Relaxed point defects in ThAl4C4 (I4/m)

Each is one defect in a periodic cell, named by the atoms that it adds and removes. Nearby atoms may have rearranged, and its site needn't be the most stable one. Unless it was free, the lattice is the bulk crystal's, which may come from another functional.

One C vacancy (Al32C31Th8, charge +2), loosely relaxed in r2SCAN:
71
Lattice="8.2226 0 -6.6651 0 -8.2226 -6.6651 0 8.2226 -6.6651" pbc="T T T"
Th 8.214 -0.025 -16.637
C 7.493 -2.089 -14.994
Al 5.587 -1.176 -15.001
C 6.13 0.722 -14.998
Al 7.034 2.62 -14.997
C 6.213 -4.857 -13.332
Al 6.745 -2.953 -13.331
C 4.847 -2.039 -13.333
Al 2.954 -1.48 -13.332
Th 8.212 -0.005 -13.329
Al 5.264 1.44 -13.332
C 6.078 3.352 -13.331
Al 6.731 5.26 -13.331
C 6.182 -7.482 -11.659
Al 7.063 -5.598 -11.659
Th 4.111 -4.132 -11.682
Al 1.162 -2.659 -11.675
C 7.491 -2.088 -11.668
Al 5.585 -1.176 -11.664
C 2.055 -0.73 -11.675
C 6.132 0.721 -11.668
C 0.778 2.101 -11.685
Al 7.036 2.619 -11.667
C 7.484 6.116 -11.671
Al 5.62 7.079 -11.668
Al 2.605 1.151 -11.615
Th 4.158 4.246 -11.59
Al 5.273 -6.743 -9.999
C 3.373 -6.203 -9.992
Al 1.485 -5.261 -10.008
C 6.186 -4.851 -10.003
C 2.059 -3.365 -10.008
Al 6.773 -2.966 -10.009
C 4.846 -2.032 -9.98
Al 2.942 -1.46 -10.012
Th 8.213 -0.032 -10.009
Al 5.274 1.48 -10.001
C 3.374 2.02 -10.007
Al 1.487 2.964 -9.991
C 6.188 3.372 -9.996
C 2.059 4.858 -9.99
Al 6.776 5.257 -9.989
C 4.847 6.193 -10.019
Al 2.943 6.763 -9.988
Al 2.604 -7.071 -8.383
Th 4.154 -3.976 -8.396
C 0.778 -6.121 -8.313
Al 1.172 -2.634 -8.344
C 7.483 -2.108 -8.328
Al 5.619 -1.144 -8.331
C 2.057 -0.741 -8.332
C 6.179 0.74 -8.341
Al 2.621 1.157 -8.329
C 0.725 2.095 -8.335
Al 7.063 2.623 -8.34
Th 4.113 4.095 -8.307
Al 1.162 5.564 -8.323
C 2.055 7.493 -8.324
Al 1.25 -5.157 -6.666
C 2.091 -3.411 -6.666
C 4.85 -2.01 -6.667
Al 2.955 -1.445 -6.666
Al 5.293 1.467 -6.667
C 3.382 2.01 -6.666
Al 1.474 2.942 -6.667
C 2.063 4.839 -6.667
Th 0 8.193 -6.663
Al 1.172 -2.634 -4.989
C 2.054 -0.741 -5
Al 2.62 1.156 -5.005
C 0.726 2.094 -5

One Th vacancy (Al32C32Th7, charge -4), loosely relaxed in r2SCAN:
71
Lattice="8.2226 0 -6.6651 0 -8.2226 -6.6651 0 8.2226 -6.6651" pbc="T T T"
C 7.483 -2.132 -14.979
Al 5.633 -1.17 -14.996
C 6.125 0.737 -14.977
Al 7.056 2.599 -14.994
C 6.162 -4.871 -13.316
Al 6.734 -2.969 -13.332
C 4.853 -2.02 -13.317
Al 2.938 -1.414 -13.324
Al 5.264 1.483 -13.329
C 3.355 2.033 -13.315
C 6.181 3.372 -13.317
Al 6.806 5.284 -13.324
Th 4.113 -4.111 -11.86
Th 4.112 4.11 -11.853
Al 7.039 -5.654 -11.679
Al 1.186 -2.575 -11.681
C 7.483 -2.133 -11.678
C 6.132 0.734 -11.674
Al 2.567 1.176 -11.682
Al 5.659 7.041 -11.682
C 6.068 -7.486 -11.606
Al 5.632 -1.171 -11.637
C 2.155 -0.741 -11.605
C 0.737 2.168 -11.608
Al 7.057 2.602 -11.635
C 7.489 6.05 -11.607
Th 0.001 -0.001 -10.431
Al 5.241 -6.751 -9.971
C 3.348 -6.191 -9.967
Al 1.482 -5.242 -10.018
C 6.158 -4.873 -9.997
C 2.066 -3.355 -9.997
Al 6.744 -2.986 -10.018
C 4.878 -2.037 -9.97
Al 2.985 -1.477 -9.971
Al 5.241 1.47 -10.018
C 3.35 2.03 -9.998
Al 1.483 2.98 -9.976
C 6.159 3.348 -9.973
C 2.066 4.87 -9.973
Al 6.742 5.239 -9.975
C 4.875 6.188 -9.999
Al 2.983 6.748 -10.019
Th 4.112 -4.113 -8.52
Th 4.113 4.11 -8.518
C 0.737 -6.05 -8.38
C 7.488 -2.178 -8.379
C 6.07 0.734 -8.377
C 2.156 7.484 -8.376
Al 2.565 -7.044 -8.283
Al 1.169 -2.603 -8.33
Al 5.659 -1.183 -8.284
C 2.099 -0.741 -8.313
Al 2.593 1.166 -8.331
C 0.742 2.128 -8.314
Al 7.039 2.568 -8.281
Al 1.187 5.65 -8.282
Al 1.419 -5.289 -6.66
C 2.043 -3.377 -6.653
C 4.87 -2.038 -6.651
Al 2.96 -1.488 -6.665
Al 5.287 1.409 -6.659
C 3.372 2.014 -6.651
Al 1.492 2.964 -6.666
C 2.063 4.865 -6.652
Th 0.002 -0.002 -6.646
Al 1.169 -2.606 -4.971
C 2.093 -0.739 -5.01
Al 2.594 1.167 -4.971
C 0.743 2.128 -5.013
Th 0.002 -0.005 -2.858

One Al vacancy (Al31C32Th8, charge -1), loosely relaxed in r2SCAN:
71
Lattice="8.2226 0 -6.6651 0 -8.2226 -6.6651 0 8.2226 -6.6651" pbc="T T T"
Th 8.195 -0.054 -16.851
C 7.49 -2.111 -14.975
Al 5.583 -1.169 -14.996
C 6.152 0.727 -14.993
Al 7.058 2.64 -15.013
C 6.177 -4.861 -13.328
Al 6.748 -2.969 -13.316
C 4.863 -2.029 -13.332
Al 2.963 -1.479 -13.319
Al 5.324 1.494 -13.324
C 3.412 2.062 -13.327
C 6.219 3.381 -13.338
Al 6.751 5.294 -13.323
C 6.114 -7.494 -11.653
Al 7.081 -5.595 -11.663
Al 1.175 -2.627 -11.683
C 7.485 -2.11 -11.661
Al 5.595 -1.163 -11.675
C 2.1 -0.741 -11.667
C 6.152 0.734 -11.66
Al 2.545 1.224 -11.709
Al 7.054 2.651 -11.66
Al 5.604 7.046 -11.665
Th 3.956 4.06 -11.583
C 7.492 6.101 -11.633
Th 4.149 -4.092 -11.523
C 0.66 1.919 -11.486
Al 5.273 -6.736 -9.987
C 3.373 -6.178 -9.995
Al 1.451 -5.288 -10.002
C 6.18 -4.842 -10.004
C 2.045 -3.383 -9.989
Al 6.746 -2.95 -9.977
C 4.858 -2.01 -10.009
Al 2.959 -1.463 -9.991
Al 5.275 1.489 -9.989
C 3.368 2.038 -10.004
Al 1.429 2.92 -9.971
C 6.178 3.368 -9.993
C 2.029 4.836 -9.999
Al 6.719 5.253 -9.988
C 4.849 6.2 -9.995
Al 2.955 6.752 -9.976
C 0.67 -6.305 -8.475
Al 2.586 -7.004 -8.3
Al 1.175 -2.659 -8.3
C 7.499 -2.088 -8.327
Al 5.629 -1.163 -8.343
C 2.08 -0.732 -8.321
C 6.125 0.742 -8.328
Al 2.635 1.171 -8.346
C 0.732 2.075 -8.278
Al 7.071 2.638 -8.334
Al 1.169 5.617 -8.325
C 2.107 7.492 -8.315
Th 3.974 -4.154 -8.154
Th 4.123 4.099 -8.21
Th 0.073 -8.022 -6.818
Th 0.016 0.006 -6.841
C 2.17 -3.291 -6.652
C 4.897 -1.972 -6.676
Al 5.271 1.472 -6.652
C 3.377 2.022 -6.675
C 2.06 4.84 -6.67
Al 3.026 -1.392 -6.649
Al 1.493 2.95 -6.648
Al 1.163 -2.654 -5.036
C 2.086 -0.722 -4.986
Al 2.654 1.18 -5.002
C 0.731 2.075 -5.013
Th 0.007 0.002 -3.501

One Al vacancy (Al31C32Th8, charge -2, atomic moments summing to 0.5 μB), loosely relaxed in r2SCAN:
71
Lattice="8.2226 0 -6.6651 0 -8.2226 -6.6651 0 8.2226 -6.6651" pbc="T T T"
Th 8.198 -0.034 -16.697
C 7.491 -2.136 -14.986
Al 5.609 -1.174 -14.989
C 6.186 0.722 -14.996
Al 7.065 2.651 -15.001
C 6.183 -4.87 -13.333
Al 6.751 -2.976 -13.33
C 4.863 -2.031 -13.333
Al 2.961 -1.471 -13.33
Al 5.323 1.48 -13.33
C 3.442 2.048 -13.33
C 6.211 3.383 -13.334
Al 6.748 5.293 -13.331
C 6.109 -7.489 -11.659
Al 1.164 -2.602 -11.681
C 7.491 -2.136 -11.673
Al 5.61 -1.173 -11.678
C 2.105 -0.728 -11.669
C 6.185 0.723 -11.665
Al 2.566 1.232 -11.716
Al 7.064 2.651 -11.665
Th 4.002 4.031 -11.657
Al 5.615 7.047 -11.663
Al 7.064 -5.592 -11.649
Th 4.122 -4.102 -11.601
C 7.485 6.108 -11.642
C 0.662 1.928 -11.508
Al 5.274 -6.747 -9.987
C 3.372 -6.183 -9.986
Al 1.44 -5.299 -10.015
C 6.17 -4.854 -9.998
C 2.04 -3.387 -9.995
Al 6.723 -2.963 -9.991
C 4.856 -2.007 -10.017
Al 2.961 -1.468 -10.004
Th 8.199 -0.031 -9.987
Al 5.274 1.477 -10.007
C 3.37 2.037 -10.009
Al 1.439 2.923 -9.978
C 6.168 3.368 -10.003
C 2.037 4.835 -10.001
Al 6.721 5.258 -10.003
C 4.854 6.212 -9.986
Al 2.96 6.755 -9.987
C 0.661 -6.295 -8.488
C 7.485 -2.11 -8.352
Al 7.062 2.631 -8.353
Al 2.566 -6.991 -8.281
Th 4 -4.201 -8.258
Al 1.171 -2.646 -8.317
Al 5.615 -1.175 -8.337
C 2.083 -0.729 -8.328
C 6.111 0.734 -8.337
Al 2.628 1.179 -8.34
C 0.739 2.086 -8.294
Th 4.123 4.118 -8.303
Al 1.164 5.621 -8.317
C 2.104 7.495 -8.324
Th 0.095 -7.938 -6.667
C 2.149 -3.296 -6.663
C 4.874 -1.984 -6.669
Al 3.025 -1.37 -6.663
Th 0.006 0.024 -6.668
Al 5.266 1.469 -6.665
C 3.373 2.025 -6.666
Al 1.493 2.96 -6.665
C 2.054 4.852 -6.667
Al 1.171 -2.643 -5.014
C 2.085 -0.727 -4.999
Al 2.627 1.181 -4.991
C 0.739 2.09 -5.036

One interstitial C atom (Al32C33Th8, charge +2), loosely relaxed in r2SCAN:
73
Lattice="8.2226 0 -6.6651 0 -8.2226 -6.6651 0 8.2226 -6.6651" pbc="T T T"
Th 8.183 -0.057 -19.849
Th 8.172 -0.051 -16.458
C 7.501 -2.11 -15.002
Al 5.614 -1.182 -14.971
C 6.205 0.714 -15.022
Al 7.082 2.645 -15.004
C 6.218 -4.864 -13.311
Al 6.766 -2.961 -13.329
C 4.871 -2.061 -13.319
Al 3.01 -1.337 -13.333
C 3.58 0.771 -13.317
Al 5.509 1.413 -13.323
C 3.345 2.055 -13.308
C 6.126 3.33 -13.315
Al 6.722 5.238 -13.334
Th 4.117 -4.085 -11.831
C 6.179 -7.497 -11.658
Al 1.168 -2.658 -11.665
C 7.507 -2.095 -11.656
Al 5.621 -1.177 -11.665
C 0.767 2.129 -11.674
Th 4.114 4.229 -11.736
C 7.477 6.083 -11.677
Al 7.063 -5.603 -11.644
C 1.985 -0.75 -11.636
C 6.229 0.713 -11.63
Al 7.084 2.652 -11.623
Al 5.603 7.061 -11.646
Al 2.488 1.114 -11.466
Al 5.283 -6.741 -9.997
C 3.386 -6.2 -9.968
Al 1.483 -5.234 -10.021
C 6.184 -4.854 -9.988
C 2.076 -3.359 -9.989
Al 6.757 -2.971 -10.006
C 4.856 -2.008 -9.985
Al 2.944 -1.468 -10.002
Al 5.281 1.488 -10.004
C 3.382 2.018 -9.994
Al 1.476 2.986 -9.98
C 6.18 3.367 -9.977
C 2.078 4.863 -9.985
Al 6.751 5.25 -9.995
C 4.85 6.199 -9.991
Al 2.948 6.763 -9.999
Th 8.122 -0.056 -9.86
Al 2.485 -7.1 -8.498
Th 4.139 -4.032 -8.531
Th 4.116 4.126 -8.437
C 1.996 7.473 -8.356
C 0.76 -6.087 -8.331
Al 1.178 -2.631 -8.321
C 7.476 -2.134 -8.32
Al 5.593 -1.161 -8.308
C 2.068 -0.727 -8.325
C 6.17 0.728 -8.332
Al 2.637 1.175 -8.318
C 0.757 2.119 -8.33
Al 7.06 2.626 -8.317
Al 1.17 5.573 -8.298
Al 1.291 -5.153 -6.669
C 4.851 -2.032 -6.65
Al 2.964 -1.46 -6.675
Al 5.288 1.48 -6.664
C 3.388 2.018 -6.652
Al 1.506 2.968 -6.669
C 2.088 4.867 -6.656
C 2.069 -3.366 -6.65
Th 0.121 0.006 -6.506
Al 1.177 -2.625 -4.972
C 2.081 -0.726 -5.004
Al 2.648 1.181 -4.977
C 0.76 2.122 -5.005

One interstitial C atom (Al32C33Th8, charge +4), loosely relaxed in r2SCAN:
73
Lattice="8.2226 0 -6.6651 0 -8.2226 -6.6651 0 8.2226 -6.6651" pbc="T T T"
Th 8.073 0.292 -16.573
C 7.464 -2.05 -14.973
Al 5.545 -1.106 -14.98
C 6.156 0.79 -14.983
Al 7.049 2.728 -14.961
Al 2.895 -1.571 -13.388
Th 8.22 -0.101 -13.395
Al 6.698 5.337 -13.405
C 6.16 -4.821 -13.347
Al 6.711 -2.929 -13.324
C 4.816 -1.971 -13.31
Al 5.288 1.492 -13.302
C 3.375 1.998 -13.315
C 6.159 3.448 -13.313
C 6.171 -7.455 -11.667
Al 7.052 -5.514 -11.684
C 7.483 -2.069 -11.667
C 0.745 -1.448 -11.662
Al 5.595 -1.11 -11.676
C 1.887 -0.759 -11.668
C 6.245 0.772 -11.667
Al 2.591 1.23 -11.673
C 0.726 2.116 -11.663
Al 7.061 2.673 -11.677
C 7.842 6.047 -11.664
Al 5.31 7.259 -11.676
Th 4.188 -4.031 -11.534
Th 4.143 4.158 -11.542
Th 8.217 -0.085 -10.052
Al 5.25 -6.696 -9.977
C 3.37 -6.236 -9.967
C 6.172 -4.819 -10.004
C 2.116 -3.432 -9.953
Al 6.723 -2.924 -9.998
C 4.824 -1.96 -10.034
Al 5.287 1.492 -10.026
C 3.376 1.992 -10.034
Al 1.51 2.993 -10.012
C 6.163 3.446 -10.033
C 2.072 4.88 -10.012
C 4.881 6.286 -10.034
Al 2.933 6.779 -9.986
Al 1.565 -5.323 -9.86
Al 2.906 -1.562 -9.933
Al 6.699 5.334 -9.922
C 7.466 -2.039 -8.355
Al 5.552 -1.105 -8.364
C 6.156 0.792 -8.352
Al 2.661 1.108 -8.387
C 0.714 2.095 -8.393
Al 7.051 2.722 -8.382
Al 2.663 -7.11 -8.298
C 0.721 -6.118 -8.28
Al 1.143 -2.638 -8.346
C 2.039 -0.747 -8.349
Al 1.142 5.588 -8.344
C 2.034 7.481 -8.313
Th 4.057 -4.159 -8.212
Th 4.087 4.059 -8.228
Th 8.101 0.244 -6.85
Al 1.551 2.888 -6.81
C 2.069 -3.348 -6.673
Al 2.934 -1.446 -6.674
Al 5.256 1.515 -6.684
C 3.368 1.983 -6.719
C 2.102 4.78 -6.733
Al 1.493 -5.233 -6.648
C 4.877 -1.946 -6.648
Al 1.166 -2.641 -5.011
C 2.024 -0.665 -5.001
Al 2.639 1.227 -5.008
C 0.802 2.486 -4.998
Al 1.105 4.59 -5.011

One interstitial Th atom (Al32C32Th9, charge +4), loosely relaxed in r2SCAN:
73
Lattice="8.2226 0 -6.6651 0 -8.2226 -6.6651 0 8.2226 -6.6651" pbc="T T T"
Th 8.197 0.046 -16.802
C 7.525 -2.189 -15.054
C 6.21 0.733 -14.98
Al 7.093 2.616 -14.976
Al 5.451 -1.042 -14.944
Al 6.706 -2.978 -13.38
C 4.85 -2.044 -13.36
Al 3.033 -1.386 -13.391
Al 5.193 1.388 -13.391
C 3.375 2.047 -13.359
C 6.106 -4.846 -13.32
C 6.23 3.394 -13.311
Al 6.77 5.336 -13.325
Al 1.347 -2.257 -11.869
Al 6.874 2.263 -11.865
C 6.223 -7.449 -11.688
Al 7.073 -5.541 -11.681
C 7.475 -2.124 -11.703
Al 5.582 -1.227 -11.677
C 2.246 -0.646 -11.671
C 5.978 0.649 -11.671
Al 2.643 1.229 -11.677
C 0.748 2.125 -11.704
Al 5.555 7.164 -11.712
C 7.517 6.196 -11.622
Th 4.2 -4.078 -11.549
Th 4.021 4.08 -11.549
Al 5.37 -6.768 -9.998
C 3.491 -6.453 -10.016
C 6.193 -4.847 -9.978
C 2.164 -3.424 -10.006
Al 6.784 -2.948 -9.994
C 4.896 -2.038 -9.985
Al 3.039 -1.425 -9.974
Al 5.184 1.425 -9.974
C 3.328 2.041 -9.985
Al 1.439 2.95 -9.994
C 6.06 3.426 -10.006
C 2.031 4.849 -9.978
C 4.734 6.455 -10.017
Al 2.855 6.769 -9.998
Al 1.935 -5.5 -9.822
Al 6.291 5.501 -9.825
C 0.697 -6.033 -8.39
Al 5.627 -1.13 -8.351
Al 2.597 1.133 -8.351
Al 2.777 -7.181 -8.278
Al 1.265 -2.643 -8.3
C 7.48 -2.055 -8.328
C 2.093 -0.774 -8.331
C 6.13 0.777 -8.331
C 0.744 2.057 -8.329
Al 6.958 2.646 -8.301
Al 1.131 5.608 -8.311
C 2.015 7.49 -8.315
Th 4.294 -4.004 -8.184
Th 3.932 4.005 -8.184
Th 0.055 -0.169 -6.835
Th 8.169 0.174 -6.836
Al 1.518 -5.243 -6.716
C 2.117 -3.374 -6.654
C 4.889 -1.985 -6.67
C 3.334 1.988 -6.669
Al 1.455 2.888 -6.66
Al 2.979 -1.485 -6.635
Al 5.244 1.487 -6.635
C 1.994 4.83 -6.645
Al 1.15 -2.68 -5.016
C 2 -0.771 -5.023
Al 2.668 1.061 -5.046
C 0.708 2.03 -4.955
Th 0 4.113 -4.019
Th 0.028 -0.042 -3.471

One interstitial Al atom (Al33C32Th8, charge +3), loosely relaxed in r2SCAN:
73
Lattice="8.2226 0 -6.6651 0 -8.2226 -6.6651 0 8.2226 -6.6651" pbc="T T T"
C 7.462 -2.044 -14.951
Al 5.532 -1.107 -14.951
C 6.172 0.734 -15.008
Al 7.064 2.61 -15.003
Al 2.998 -1.42 -13.38
Th 8.21 -0.138 -13.371
Al 5.225 1.42 -13.38
C 6.129 3.353 -13.379
C 6.172 -4.853 -13.334
Al 6.706 -2.952 -13.329
C 4.847 -2.022 -13.322
C 3.375 2.022 -13.321
Al 6.754 5.249 -13.331
Al 1.303 -2.414 -11.809
Al 6.919 2.414 -11.809
C 6.219 -7.524 -11.689
Al 7.077 -5.576 -11.67
Th 4.17 -4.121 -11.67
C 7.468 -2.089 -11.655
C 2.148 -0.689 -11.67
C 6.075 0.688 -11.67
C 0.754 2.089 -11.656
Th 4.051 4.12 -11.67
Al 5.578 7.064 -11.691
Al 5.548 -1.192 -11.645
Al 2.675 1.192 -11.644
C 7.536 5.913 -11.59
C 1.831 -3.426 -10.068
C 6.392 3.426 -10.067
Al 5.31 -6.788 -10.018
C 3.424 -6.294 -9.995
C 6.167 -4.863 -10.013
Al 6.749 -2.967 -9.997
C 4.812 -2.076 -9.977
Al 2.944 -1.463 -9.977
Th 8.221 -0.056 -9.994
Th 0.002 0.056 -9.994
Al 5.279 1.463 -9.977
C 3.41 2.076 -9.976
Al 1.473 2.968 -9.998
C 2.056 4.864 -10.013
C 4.799 6.295 -9.996
Al 2.914 6.789 -10.018
Al 1.714 -5.419 -9.858
Al 6.509 5.419 -9.858
Al 2.69 -7.115 -8.286
C 0.761 -6.179 -8.286
Th 4.25 -4.102 -8.293
Al 1.142 -2.645 -8.329
C 7.477 -2.099 -8.331
Al 5.597 -1.164 -8.322
C 2.052 -0.74 -8.338
C 6.17 0.74 -8.338
Al 2.626 1.164 -8.321
C 0.746 2.1 -8.331
Al 7.081 2.645 -8.329
Th 3.973 4.103 -8.293
Al 1.159 5.613 -8.337
C 2.051 7.489 -8.343
Th 0.011 -8.084 -6.705
Al 1.516 -5.271 -6.665
C 2.051 -3.37 -6.669
C 4.854 -2.035 -6.659
Al 2.944 -1.474 -6.677
Al 5.279 1.474 -6.677
C 3.369 2.035 -6.657
Al 1.468 2.974 -6.667
C 2.093 4.87 -6.714
Al 1.146 -2.646 -5.006
C 2.004 -0.699 -5.024
Al 2.643 1.159 -5.024
C 0.687 2.31 -4.925
Al 0 4.111 -4.147

C in place of one Th atom (Al32C33Th7, charge -2), loosely relaxed in r2SCAN:
72
Lattice="8.2226 0 -6.6651 0 -8.2226 -6.6651 0 8.2226 -6.6651" pbc="T T T"
Al 5.611 -1.204 -14.989
Al 7.035 2.575 -14.975
C 7.479 -2.147 -14.95
C 6.064 0.713 -14.949
Th 8.221 -0.025 -13.395
C 6.134 -4.89 -13.288
Al 6.733 -2.993 -13.311
C 4.84 -2.056 -13.304
Al 2.929 -1.437 -13.295
Al 5.263 1.471 -13.289
C 3.342 1.995 -13.298
C 6.177 3.356 -13.289
Al 6.829 5.268 -13.317
Th 4.154 -4.104 -11.832
Th 4.239 4.146 -11.759
Al 7.028 -5.673 -11.669
Al 1.179 -2.593 -11.67
C 6.12 0.703 -11.655
Al 5.653 7.026 -11.674
C 6.055 -7.507 -11.588
C 7.477 -2.15 -11.642
Al 5.611 -1.194 -11.636
C 2.14 -0.756 -11.595
Al 2.592 1.142 -11.638
C 0.732 2.161 -11.564
Al 7.057 2.554 -11.613
C 7.48 6.034 -11.594
Th 0.002 -0.013 -10.448
Al 1.567 -5.189 -10.124
Al 5.236 -6.766 -9.956
C 6.13 -4.901 -9.978
C 2.082 -3.344 -9.986
Al 6.716 -3.026 -10.004
C 4.87 -2.056 -9.956
Al 2.98 -1.474 -9.956
Al 5.199 1.433 -10.026
C 3.33 2.018 -9.972
C 6.144 3.33 -9.977
C 4.869 6.136 -10
Al 2.982 6.709 -10.03
C 3.31 -6.232 -9.928
Al 1.47 2.955 -9.936
C 2.048 4.848 -9.95
Al 6.752 5.222 -9.946
Th 8.171 -0.197 -9.695
Th 4.11 -4.09 -8.454
Th 4.004 4.11 -8.457
C 0.672 -5.774 -8.447
C 7.48 -2.181 -8.38
C 6.005 0.723 -8.377
C 2.187 7.437 -8.378
Al 2.867 -7.216 -8.271
Al 1.168 -2.606 -8.328
Al 5.621 -1.187 -8.265
C 2.098 -0.759 -8.288
Al 2.595 1.144 -8.305
C 0.723 2.099 -8.27
Al 6.815 2.563 -8.287
Al 1.178 5.621 -8.254
C 0.46 -6.808 -7.708
C 2.043 -3.395 -6.654
C 4.865 -2.067 -6.64
Al 2.955 -1.499 -6.645
Al 5.243 1.358 -6.622
C 3.35 1.99 -6.616
Al 1.484 2.938 -6.628
C 2.056 4.845 -6.636
Al 1.552 -5.264 -6.478
Al 1.164 -2.647 -4.969
C 2.074 -0.775 -4.994
Al 2.576 1.124 -4.956
C 0.736 2.109 -4.966

C in place of one Al atom (Al31C33Th8, charge +1), loosely relaxed in r2SCAN:
72
Lattice="8.2226 0 -6.6651 0 -8.2226 -6.6651 0 8.2226 -6.6651" pbc="T T T"
Th 8.152 -0.163 -16.719
C 7.491 -2.106 -15.008
Al 5.588 -1.156 -15.005
C 6.261 0.71 -15.021
Al 7.1 2.644 -15.035
C 6.087 -4.824 -13.337
Al 6.729 -2.951 -13.331
C 4.841 -1.989 -13.347
Al 2.937 -1.438 -13.318
Al 5.409 1.427 -13.325
C 3.567 1.952 -13.341
C 6.249 3.351 -13.335
Al 6.74 5.244 -13.333
C 0.835 2.442 -12.017
Al 2.612 1.207 -11.787
C 6.214 -7.484 -11.668
Al 7.062 -5.554 -11.724
Al 1.161 -2.647 -11.692
C 7.493 -2.117 -11.658
Al 5.586 -1.153 -11.693
C 2.009 -0.693 -11.659
C 7.477 6.11 -11.663
Al 5.595 7.047 -11.677
C 6.26 0.707 -11.647
Al 7.105 2.628 -11.646
Th 4.109 -4.083 -11.478
Th 4.11 3.991 -11.521
Th 8.171 -0.174 -10.155
C 3.368 1.977 -10.057
Al 1.491 2.991 -10.075
Al 5.302 -6.752 -9.991
C 3.371 -6.224 -9.95
C 6.186 -4.863 -10.022
C 2.072 -3.353 -10.028
Al 6.707 -2.972 -9.985
C 4.859 -1.983 -10.032
Al 2.95 -1.468 -9.995
Al 5.299 1.45 -9.992
C 6.173 3.355 -9.997
C 2.083 4.866 -9.981
Al 6.705 5.248 -9.995
C 4.861 6.224 -10.004
Al 2.957 6.746 -9.99
Al 1.491 -5.23 -9.916
Al 2.598 1.154 -8.39
C 0.772 2.112 -8.4
Al 1.165 -2.701 -8.345
C 7.479 -2.104 -8.331
Al 5.593 -1.179 -8.348
C 2.056 -0.787 -8.304
C 6.213 0.739 -8.321
Al 7.049 2.666 -8.297
Al 1.162 5.58 -8.331
C 2.018 7.528 -8.327
Al 2.621 -7.031 -8.234
Th 4.079 4.129 -8.164
Th 4.013 -4.3 -8.104
C 0.829 -5.781 -7.971
Th 0.021 -0.006 -6.789
Th 8.212 0.002 -6.773
C 1.15 -5.062 -6.667
C 1.755 -3.738 -6.678
C 4.816 -2.043 -6.679
Al 3.062 -1.225 -6.657
Al 5.269 1.48 -6.656
C 3.344 1.925 -6.675
Al 1.498 2.931 -6.655
C 2.063 4.844 -6.673
Al 1.177 -2.712 -5.012
C 2.055 -0.78 -5.014
Al 2.599 1.161 -4.954
C 0.772 2.11 -4.917

Th in place of one C atom (Al32C31Th9, charge +6), loosely relaxed in r2SCAN:
72
Lattice="8.2226 0 -6.6651 0 -8.2226 -6.6651 0 8.2226 -6.6651" pbc="T T T"
Th 8.146 -0.121 -16.583
C 7.521 -2.071 -15
Al 5.567 -1.19 -14.984
Al 7.054 2.6 -14.956
C 6.12 0.707 -14.945
C 6.562 -4.883 -13.303
Al 6.715 -2.894 -13.349
C 4.863 -2.082 -13.32
Al 2.988 -1.508 -13.308
Th 0.125 -0.009 -13.296
C 6.065 3.323 -13.306
Al 6.786 5.251 -13.291
Al 5.453 1.359 -13.21
C 0.876 2.11 -11.778
Th 4.029 -4.148 -11.735
Al 1.18 -2.648 -11.659
C 7.525 -2.1 -11.686
Al 5.577 -1.186 -11.7
C 2.085 -0.746 -11.661
C 6.186 -7.495 -11.589
C 6.248 0.675 -11.595
Al 7.098 2.634 -11.632
Th 4.268 4.278 -11.598
C 7.508 6.116 -11.644
Al 5.641 7.076 -11.641
Al 7.061 -5.715 -11.506
Al 2.638 1.064 -11.367
Al 1.458 -5.162 -10.056
Al 6.881 -3.019 -10.06
C 3.386 -6.137 -9.957
C 6.22 -4.852 -9.961
C 2.124 -3.323 -10.007
C 4.929 -1.901 -9.977
Al 2.969 -1.423 -9.996
Th 7.9 -0.183 -10.026
Al 5.258 1.478 -9.998
Al 1.482 2.942 -9.991
C 6.187 3.36 -10.02
C 2.045 4.825 -9.96
Al 6.789 5.242 -9.962
C 4.876 6.146 -10.009
Al 2.97 6.627 -9.97
Al 5.26 -6.738 -9.927
C 3.394 2.03 -9.879
Th 4.435 -3.685 -8.563
Al 7.045 2.564 -8.448
Th 4.038 4.055 -8.398
C 0.788 -6.1 -8.349
Al 1.223 -2.61 -8.345
C 7.461 -2.153 -8.323
C 2.123 -0.754 -8.279
C 6.194 0.757 -8.32
Al 2.648 1.153 -8.261
C 0.74 2.065 -8.318
Al 1.148 5.527 -8.292
C 2.085 7.383 -8.283
Al 5.649 -1.085 -8.243
Th 2.787 -5.668 -7.22
Al 1.46 2.973 -6.678
Al 0.34 -4.801 -6.563
C 1.968 -3.489 -6.638
C 4.869 -2.009 -6.636
Al 2.997 -1.403 -6.613
Th 0.087 0.019 -6.623
Al 5.361 1.46 -6.626
C 3.47 2.08 -6.633
C 2.074 4.836 -6.646
Al 2.645 1.201 -5.053
C 0.772 2.124 -5.009
Al 1.213 -2.608 -4.937
C 2.116 -0.715 -4.922
Al 2.28 0.755 -2.516
